Relaxed surfaces of Ti3SiC2 (P63/mmc)

Miller indices refer to the conventional cell with roughly a = 3.1 Å, c = 17.6 Å. A slab's termination, or an adsorbate's site, needn't be the most stable one. Unless it was free, the lattice is the bulk crystal's, which may come from another functional.

A (10-10) slab (16 C, 8 Si and 24 Ti atoms), relaxed in r2SCAN:
48
Lattice="3.0673 0 0 0 17.6813 0 0 0 27.982" pbc="T T F"
Si 0 4.42 7.679
Ti 1.534 2.388 8.41
Ti 1.534 6.453 8.41
C 0 1.21 9.098
C 0 7.631 9.098
Ti 1.534 0.028 10.1
Si 1.534 4.42 10.053
Ti 1.534 8.813 10.1
C 0 10.142 10.85
C 0 16.38 10.85
Ti 0 2.378 10.934
Ti 0 6.463 10.934
Ti 1.534 11.203 11.738
Ti 1.534 15.319 11.738
C 1.534 1.259 11.798
C 1.534 7.582 11.798
Si 0 4.42 12.607
Si 0 13.261 12.578
Ti 0 0.002 12.69
Ti 0 8.839 12.69
C 1.534 10.137 13.535
C 1.534 16.385 13.535
Ti 1.534 2.401 13.563
Ti 1.534 6.44 13.563
C 0 1.296 14.447
C 0 7.544 14.447
Ti 0 11.241 14.419
Ti 0 15.281 14.419
Ti 1.534 8.843 15.292
Ti 1.534 17.679 15.292
Si 1.534 4.42 15.404
Si 1.534 13.261 15.375
Ti 0 2.362 16.244
Ti 0 6.478 16.244
C 0 10.1 16.184
C 0 16.422 16.184
Ti 1.534 11.219 17.048
Ti 1.534 15.303 17.048
C 1.534 1.302 17.132
C 1.534 7.539 17.132
Ti 0 8.869 17.882
Si 0 13.261 17.928
Ti 0 17.653 17.882
C 1.534 10.05 18.884
C 1.534 16.472 18.884
Ti 0 11.228 19.572
Ti 0 15.294 19.572
Si 1.534 13.261 20.303

A (20-21) slab (32 C, 16 Si and 48 Ti atoms), relaxed in r2SCAN with the first 54 atoms held:
96
Lattice="3.0673 0 0 1.5337 35.4623 0 0 0 28.896" pbc="T T F"
C 1.534 0.946 11.53
Ti 1.534 26.249 11.655
C 3.067 16.088 11.779
C 1.534 7.206 12
Si 1.534 30.656 11.986
Ti 3.067 19.745 12.054
Ti 1.534 10.863 12.275
Ti 1.534 35.064 12.317
Ti 3.067 23.803 12.359
Si 3.067 4.01 12.648
Ti 1.534 14.921 12.58
C 3.067 27.46 12.633
C 1.534 18.578 12.854
Ti 3.067 8.418 12.979
C 3.067 33.72 13.104
Si 3.067 12.826 13.31
C 1.534 24.838 13.324
Ti 1.534 1.915 13.378
Ti 3.067 17.234 13.641
Ti 1.534 28.495 13.599
Ti 1.534 5.972 13.683
Ti 1.534 32.553 13.904
C 1.534 9.629 13.958
Si 3.067 21.642 13.972
C 3.067 0.747 14.179
Ti 3.067 26.05 14.303
C 1.534 15.889 14.428
C 3.067 7.007 14.649
Si 3.067 30.457 14.635
Ti 1.534 19.546 14.703
Ti 3.067 10.664 14.924
Ti 1.534 23.604 15.008
Ti 3.067 34.865 14.966
Ti 3.067 14.722 15.228
Si 1.534 3.811 15.297
C 1.534 27.261 15.282
C 3.067 18.379 15.503
Ti 1.534 8.219 15.628
C 1.534 33.521 15.753
Ti 3.067 1.716 16.027
Si 1.534 12.627 15.959
C 3.067 24.639 15.973
Ti 3.067 28.296 16.248
Ti 3.067 5.773 16.332
Ti 1.534 17.035 16.29
C 3.067 9.43 16.607
Si 1.534 21.443 16.621
Ti 3.067 32.354 16.553
C 1.534 0.548 16.828
Ti 1.534 25.851 16.952
C 3.067 15.69 17.077
C 1.534 6.808 17.298
Si 1.534 30.258 17.283
Ti 3.067 19.348 17.352
Si 3.067 4.396 7.667
Ti 1.534 2.3 8.234
Ti 1.534 6.381 8.545
C 3.067 1.08 8.839
Si 3.067 22.004 8.975
C 3.067 7.498 9.326
Ti 1.534 19.911 9.548
Ti 1.534 23.992 9.837
Ti 3.067 35.285 9.756
Si 1.534 4.214 10.004
C 3.067 18.689 10.155
Ti 1.534 8.598 10.423
C 1.534 33.902 10.412
C 3.067 25.131 10.601
Ti 3.067 2.127 10.756
Ti 3.067 6.161 11.058
Ti 1.534 17.445 11.089
Ti 3.067 32.784 11.247
C 3.067 9.873 11.287
Si 1.534 21.841 11.312
Ti 1.534 10.484 17.547
Ti 1.534 34.65 17.518
Ti 3.067 23.425 17.688
Ti 1.534 14.515 17.852
C 3.067 27.046 17.919
Ti 3.067 8.055 18.18
C 1.534 18.219 18.181
C 3.067 33.384 18.459
Si 3.067 12.432 18.603
C 1.534 24.421 18.667
Ti 3.067 16.83 18.844
Ti 1.534 28.135 18.851
Ti 1.534 32.18 19.094
C 1.534 9.152 19.282
Ti 3.067 25.692 19.5
C 1.534 15.578 19.765
Si 3.067 30.139 19.923
Ti 3.067 10.269 20.062
Ti 3.067 14.356 20.369
C 1.534 26.839 20.635
Si 1.534 12.259 20.936
Ti 3.067 27.93 21.292

A (10-11) slab (16 C, 8 Si and 24 Ti atoms), relaxed in r2SCAN with the first 22 atoms held:
48
Lattice="3.0673 0 0 1.5337 17.8798 0 0 0 27.9701" pbc="T T F"
C 3.067 9.484 11.7
Ti 1.534 17.09 11.947
C 1.534 6.818 12.195
Si 3.067 3.582 12.604
C 3.067 15.692 12.632
Ti 1.534 10.444 12.739
Ti 1.534 1.438 13.177
Ti 3.067 7.953 13.261
Ti 1.534 14.468 13.344
Ti 1.534 5.462 13.782
C 3.067 0.215 13.889
Si 3.067 12.325 13.917
C 1.534 9.089 14.327
Ti 3.067 16.696 14.574
C 3.067 6.423 14.821
Si 1.534 3.187 15.231
C 1.534 15.297 15.259
Ti 3.067 10.049 15.366
Ti 3.067 1.044 15.804
Ti 1.534 7.559 15.887
Ti 3.067 14.073 15.971
Ti 3.067 5.068 16.409
Si 3.067 4.321 7.675
Ti 1.534 2.188 8.079
C 3.067 0.925 8.587
Ti 1.534 6.243 8.687
Ti 3.067 17.48 9.409
C 3.067 7.294 9.549
Si 1.534 3.971 9.989
C 1.534 16.05 9.963
Ti 3.067 1.83 10.578
Ti 1.534 8.32 10.732
Ti 3.067 14.883 10.724
Ti 3.067 5.841 11.178
C 1.534 0.587 11.259
Si 1.534 12.71 11.394
Si 1.534 11.929 16.544
C 3.067 17.731 16.55
C 3.067 8.673 16.938
Ti 1.534 16.3 17.11
C 1.534 5.992 17.472
C 3.067 14.963 17.948
Ti 1.534 9.689 17.951
Ti 3.067 7.193 18.404
Ti 1.534 13.713 18.493
Si 3.067 11.611 19.157
C 1.534 8.252 19.626
Ti 3.067 9.293 20.359

A (10-12) slab (16 C, 8 Si and 24 Ti atoms), relaxed in r2SCAN:
48
Lattice="3.0673 0 0 0 18.4623 0 0 0 27.0973" pbc="T T F"
Ti 1.534 5.709 7.438
Si 1.534 3.363 8.172
C 0 6.49 8.436
Ti 0 1.37 8.984
C 1.534 0.062 9.354
Ti 1.534 7.363 9.759
Ti 0 17.042 9.882
Ti 0 4.859 9.953
C 1.534 15.523 10.152
C 0 8.448 10.74
Ti 0 14.245 10.701
C 1.534 5.743 11.089
Si 1.534 11.903 11.054
Si 0 2.642 11.282
Ti 1.534 0.544 11.467
Ti 1.534 9.349 11.787
C 0 17.661 11.867
Ti 0 6.805 12.266
Ti 1.534 16.192 12.308
Ti 1.534 4.292 12.646
C 0 14.735 12.712
Si 0 11.242 13.125
Ti 1.534 13.445 13.214
C 1.534 7.912 13.369
C 0 5.2 13.728
Ti 0 18.128 13.884
Si 1.534 1.87 13.972
C 1.534 16.838 14.386
Ti 0 8.82 14.452
Ti 1.534 6.306 14.831
Ti 0 15.381 14.789
C 1.534 13.912 15.231
Ti 0 3.762 15.31
Ti 0 12.567 15.631
Si 1.534 10.47 15.815
Si 0 1.209 16.044
C 0 7.368 16.009
C 1.534 4.663 16.357
Ti 1.534 17.329 16.397
C 0 16.05 16.945
Ti 1.534 8.252 17.144
Ti 1.534 14.532 17.215
Ti 0 5.748 17.338
C 0 13.049 17.743
Ti 1.534 11.741 18.113
C 1.534 6.621 18.661
Si 0 9.748 18.925
Ti 0 7.403 19.659
